Relaxed structures from a DFT study of a vacancy of Zr next to interstitial H in ZrSiO4 (I41/amd)

They can include metastable forms and reference structures, such as a clean host or a free molecule. Learned potentials proposed many of the starting structures, and made any amorphous part.

A periodic cell (HO120Si30Zr29, charge -3), relaxed in r2SCAN:
180
Lattice="-9.9343 3.3114 -8.9818 3.3114 9.9343 8.9818 9.9343 -3.3114 -8.9818" pbc="T T T"
O 0 1.221 -16.052
Si -0.002 0.009 -14.975
O 1.227 3.271 -14.533
O 1.21 0.024 -13.896
Zr 3.297 -0.019 -13.467
Si -0.001 3.304 -13.475
O -3.323 2.11 -13.052
O 3.324 2.09 -13.047
O -0.006 2.094 -12.395
O 0.016 4.527 -12.409
Si -3.318 3.339 -11.993
Si 3.317 3.311 -11.977
O 2.09 6.62 -11.551
O 2.088 0.023 -11.539
O 4.529 0.004 -11.55
O 2.094 3.303 -10.909
O 4.533 3.32 -10.905
O -4.551 3.386 -10.944
O -2.084 3.385 -10.942
Si 3.312 0.005 -10.476
Zr -6.627 3.303 -10.488
Zr -0.004 3.306 -10.487
Si 3.305 6.625 -10.477
O -0.002 1.222 -10.07
O 0.011 5.403 -10.053
O 6.617 -1.218 -10.029
O 6.603 1.215 -10.048
O -3.31 1.35 -9.595
O 3.338 1.228 -9.411
O -3.31 5.399 -9.393
O 3.275 5.398 -9.417
O 3.279 7.853 -9.417
Si -0.005 0.009 -8.969
Si 6.614 0.006 -8.968
Zr -3.312 3.246 -9.032
Zr 3.313 3.314 -8.985
Si 0.004 6.618 -8.977
O -7.84 3.316 -8.558
O -5.404 3.31 -8.566
O -1.215 3.319 -8.569
O 1.218 3.309 -8.562
O 5.391 3.322 -8.555
O 1.292 -0.006 -7.985
O 5.314 6.619 -8.001
O 5.398 0.004 -7.896
O 7.834 -0.004 -7.902
O -1.22 6.618 -7.91
O 1.215 6.623 -7.899
Zr 3.289 -0.003 -7.477
Si -6.617 3.316 -7.488
Si -0.002 3.317 -7.49
Si 6.618 3.311 -7.489
Zr -3.309 6.6 -7.489
Zr 3.328 6.628 -7.479
O -3.279 2.112 -7.06
O 3.309 2.097 -7.06
O 3.303 4.527 -7.062
O 3.309 8.725 -7.064
H -3.063 1.168 -6.964
O -3.323 4.504 -7.046
O 6.613 -2.093 -6.411
O 0.022 2.124 -6.396
O 6.624 2.086 -6.426
O -6.608 4.541 -6.421
O -0.006 4.544 -6.426
O 6.603 4.51 -6.402
O -0.001 8.712 -6.412
Zr 6.745 6.625 -6.056
Zr 6.614 0.005 -5.985
Si -3.303 3.323 -5.951
Si 3.314 3.313 -5.988
Zr -6.627 6.621 -5.985
Zr 0.014 6.622 -5.976
O 2.068 -0.002 -5.589
O 4.515 0.005 -5.553
O 8.706 -0.033 -5.55
O -4.529 6.615 -5.569
O -2.093 6.607 -5.565
O 4.552 6.627 -5.594
O 2.105 6.623 -5.549
O -4.53 3.288 -4.903
O -2.086 3.309 -4.892
O 2.099 3.334 -4.911
O 4.529 3.295 -4.915
O 8.721 3.311 -4.892
O -2.093 9.928 -4.927
O 2.087 9.936 -4.929
Si 3.27 0.006 -4.506
Zr 0.014 3.306 -4.48
Zr 6.631 3.335 -4.495
Si -3.312 6.612 -4.492
Si 3.355 6.624 -4.505
Zr -0.003 9.936 -4.47
O 6.622 1.233 -4.095
O 0.004 5.405 -4.086
O -6.623 7.84 -4.068
O -0.002 7.835 -4.064
O 0.057 1.257 -4.023
O 6.574 5.381 -4.029
O 6.559 7.873 -4.022
O -3.312 1.223 -3.355
O 3.271 1.224 -3.428
O -3.333 5.391 -3.427
O 3.357 5.403 -3.43
O 9.951 5.406 -3.382
O -3.312 7.837 -3.431
O 3.338 7.843 -3.43
Si 0.005 0.01 -2.999
Zr -3.31 3.294 -2.966
Zr 3.316 3.317 -2.993
Zr 9.936 3.323 -3
Si 0.004 6.611 -2.985
Si 6.608 6.624 -2.999
Zr -3.298 9.935 -2.991
Zr 3.29 9.933 -2.985
O -1.214 3.34 -2.551
O 5.402 3.285 -2.562
O 7.843 3.303 -2.558
O 1.226 3.358 -2.555
O -5.407 9.926 -2.562
O -1.221 9.96 -2.604
O 1.213 9.957 -2.605
O -1.246 6.567 -1.965
O 1.254 6.571 -1.966
O 1.217 -0.005 -1.908
O 5.403 6.622 -1.9
O 7.833 6.615 -1.923
Si 6.622 3.297 -1.491
Si 0.006 3.359 -1.477
Zr -3.289 6.63 -1.5
Zr 3.297 6.631 -1.499
Zr 9.933 6.621 -1.503
Si -0.003 9.951 -1.482
O 3.302 2.091 -1.073
O 3.335 4.526 -1.075
O 9.936 4.529 -1.058
O -3.306 8.723 -1.094
O 3.298 8.724 -1.084
O -3.318 11.154 -1.096
O 0 8.608 -0.65
O 0.008 2.107 -0.437
O 6.621 4.522 -0.424
O 0.002 4.556 -0.39
O 6.649 8.712 -0.434
Zr -0.001 0.011 -0.006
Si 3.316 3.31 -0.002
Zr 6.62 6.621 -0.009
Si -3.319 9.939 0.005
Zr 0.002 6.767 0.073
O -2.118 6.603 0.406
O 2.12 6.596 0.411
O 4.544 6.626 0.437
O 8.713 6.615 0.428
O 11.151 6.629 0.431
O 2.104 3.307 1.074
O 4.536 3.307 1.069
O -2.182 9.96 1.113
O 2.167 9.977 1.12
Zr -0.001 3.331 1.489
Si 3.315 6.618 1.499
Si 9.931 6.622 1.501
O 6.622 5.387 1.921
O 0.001 7.751 1.887
O 6.629 7.828 1.918
O 0 5.309 2.019
O 3.312 5.393 2.568
O 3.325 7.821 2.583
O -3.338 12.055 2.585
Zr 3.193 9.937 2.934
Si 0.001 6.612 2.99
Si 6.619 6.61 2.99
O -1.331 9.977 3.639
O 1.3 10.022 3.599
O 1.218 6.62 4.087
O 5.405 6.609 4.066
Zr 3.305 6.642 4.496
Si -0.004 9.943 4.503
O 3.331 8.705 4.944
O 6.602 8.722 5.552
O 2.1 9.951 7.066
